Relaxed structures: Im-3m Fe(111) on P-3m1 CaO2H2(0001)

3 cells of Fe(111) on 4 of CaO2H2(0001), with [11-2] along [11-20]; the film is strained by +2.2% and +2.2% in the plane and −2.4% along its normal. The learned potential PET-MAD placed the film on the substrate, for up to three pairs of terminations. DFT then relaxed up to 6 Å on each side of the interface, with the rest of the substrate held and the rest of the film rigid, and the same atoms of each slab alone.

The interface (Ca16Fe42H32O32), relaxed in r2SCAN+rVV10:
122
Lattice="7.1452 0 0 -3.5726 6.1879 0 0 0 43.2" pbc="T T F"
H 1.794 1.021 6.724
H 5.367 1.021 6.724
H 0.008 4.114 6.724
H 3.581 4.114 6.724
O 1.79 1.023 7.682
O 5.363 1.023 7.682
O 0.004 4.117 7.682
O 3.577 4.117 7.682
Ca -1.781 3.085 8.815
Ca 1.792 3.085 8.815
Ca -3.567 6.179 8.815
Ca 0.005 6.179 8.815
O 0.005 2.055 9.966
O 3.578 2.055 9.966
O -1.781 5.149 9.966
O 1.792 5.149 9.966
H 0 2.052 10.927
H 3.573 2.052 10.927
H -1.786 5.146 10.927
H 1.786 5.146 10.927
H 1.784 1.031 11.507
H 5.357 1.031 11.507
H -0.002 4.125 11.507
H 3.571 4.125 11.507
O 1.786 1.031 12.468
O 5.359 1.031 12.468
O 0 4.125 12.468
O 3.573 4.125 12.468
Ca 0 0 13.617
Ca 3.573 0 13.617
Ca -1.786 3.094 13.617
Ca 1.786 3.094 13.617
O 0 2.063 14.767
O 3.573 2.063 14.767
O -1.786 5.157 14.767
O 1.786 5.157 14.767
H 0 2.063 15.733
H 3.573 2.063 15.733
H -1.786 5.157 15.733
H 1.786 5.157 15.733
H 1.786 1.031 16.231
H 5.359 1.031 16.231
H 0 4.125 16.231
H 3.573 4.125 16.231
O 1.786 1.031 17.198
O 5.359 1.031 17.198
O 0 4.125 17.198
O 3.573 4.125 17.198
Ca 0 0 18.347
Ca 3.573 0 18.347
Ca -1.786 3.094 18.347
Ca 1.786 3.094 18.347
O 0 2.063 19.496
O 3.573 2.063 19.496
O -1.786 5.157 19.496
O 1.786 5.157 19.496
H 0.033 2.03 20.458
H 3.637 2.104 20.456
H 1.712 5.142 20.457
H -1.796 5.169 20.459
H 3.436 4.095 20.948
H 5.289 0.945 20.957
H 1.898 1.099 21.027
H 0.097 4.137 21.105
O 5.314 1.006 21.919
O 3.543 4.074 21.906
O 1.765 1.04 21.98
O 0.104 4.172 22.068
Ca 3.537 6.14 22.939
Ca -1.772 3.095 23.007
Ca 3.534 0.085 23.221
Ca 1.869 3.047 23.239
O 0.047 1.846 24.223
O 3.748 2.159 24.232
O -1.915 5.221 24.192
O 1.617 5.086 24.449
H -0.307 2.361 24.981
H -1.856 4.85 25.094
H 1.99 5.728 25.102
Fe 3.973 2.331 26.052
Fe 0.625 0.557 26.167
H 2.202 1.52 26.154
Fe 0.644 4.434 26.232
Fe 2.997 0.28 27.04
Fe 3.054 4.543 26.98
Fe -0.733 2.447 27.06
Fe 1.782 2.439 27.631
Fe 5.368 0.331 27.71
Fe -1.788 4.471 27.732
Fe 0.598 0.349 28.545
Fe 4.162 2.401 28.535
Fe 0.602 4.453 28.575
Fe 2.986 0.332 29.405
Fe -0.601 2.4 29.406
Fe 2.989 4.463 29.382
Fe 5.359 0.329 30.197
Fe 1.791 2.398 30.163
Fe -1.787 4.463 30.207
Fe 0.597 0.331 30.997
Fe 4.169 2.393 30.996
Fe 0.599 4.447 31.005
Fe 2.977 0.326 31.82
Fe -0.596 2.388 31.82
Fe 2.977 4.451 31.82
Fe 5.358 0.326 32.625
Fe 1.786 2.388 32.625
Fe -1.787 4.451 32.625
Fe 0.595 0.326 33.429
Fe 4.168 2.388 33.429
Fe 0.595 4.451 33.429
Fe 2.977 0.326 34.233
Fe -0.596 2.388 34.233
Fe 2.977 4.451 34.233
Fe 5.358 0.326 35.038
Fe 1.786 2.388 35.038
Fe -1.787 4.451 35.038
Fe 0.595 0.326 35.842
Fe 4.168 2.388 35.842
Fe 0.595 4.451 35.842
Fe 2.977 0.326 36.647
Fe -0.596 2.388 36.647
Fe 2.977 4.451 36.647

The strained slab of Im-3m Fe(111) alone (Fe42), relaxed in r2SCAN+rVV10:
42
Lattice="7.1452 0 0 -3.5726 6.1879 0 0 0 24" pbc="T T F"
Fe 0.584 0.353 6.842
Fe 4.157 2.416 6.842
Fe 0.584 4.479 6.842
Fe 2.972 0.353 7.602
Fe -0.601 2.416 7.602
Fe 2.972 4.478 7.602
Fe 5.355 0.355 8.235
Fe 1.782 2.418 8.235
Fe -1.79 4.48 8.235
Fe 0.59 0.354 9.15
Fe 4.163 2.417 9.151
Fe 0.59 4.48 9.15
Fe 2.971 0.354 9.976
Fe -0.602 2.417 9.976
Fe 2.971 4.479 9.976
Fe 5.353 0.354 10.765
Fe 1.78 2.416 10.765
Fe -1.793 4.479 10.765
Fe 0.587 0.354 11.59
Fe 4.16 2.416 11.59
Fe 0.587 4.479 11.59
Fe 2.968 0.352 12.402
Fe -0.605 2.414 12.402
Fe 2.968 4.477 12.402
Fe 5.35 0.352 13.207
Fe 1.777 2.414 13.207
Fe -1.796 4.477 13.207
Fe 0.586 0.352 14.011
Fe 4.159 2.414 14.011
Fe 0.586 4.477 14.011
Fe 2.968 0.352 14.816
Fe -0.605 2.414 14.816
Fe 2.968 4.477 14.816
Fe 5.35 0.352 15.62
Fe 1.777 2.414 15.62
Fe -1.796 4.477 15.62
Fe 0.586 0.352 16.424
Fe 4.159 2.414 16.424
Fe 0.586 4.477 16.424
Fe 2.968 0.352 17.229
Fe -0.605 2.414 17.229
Fe 2.968 4.477 17.229
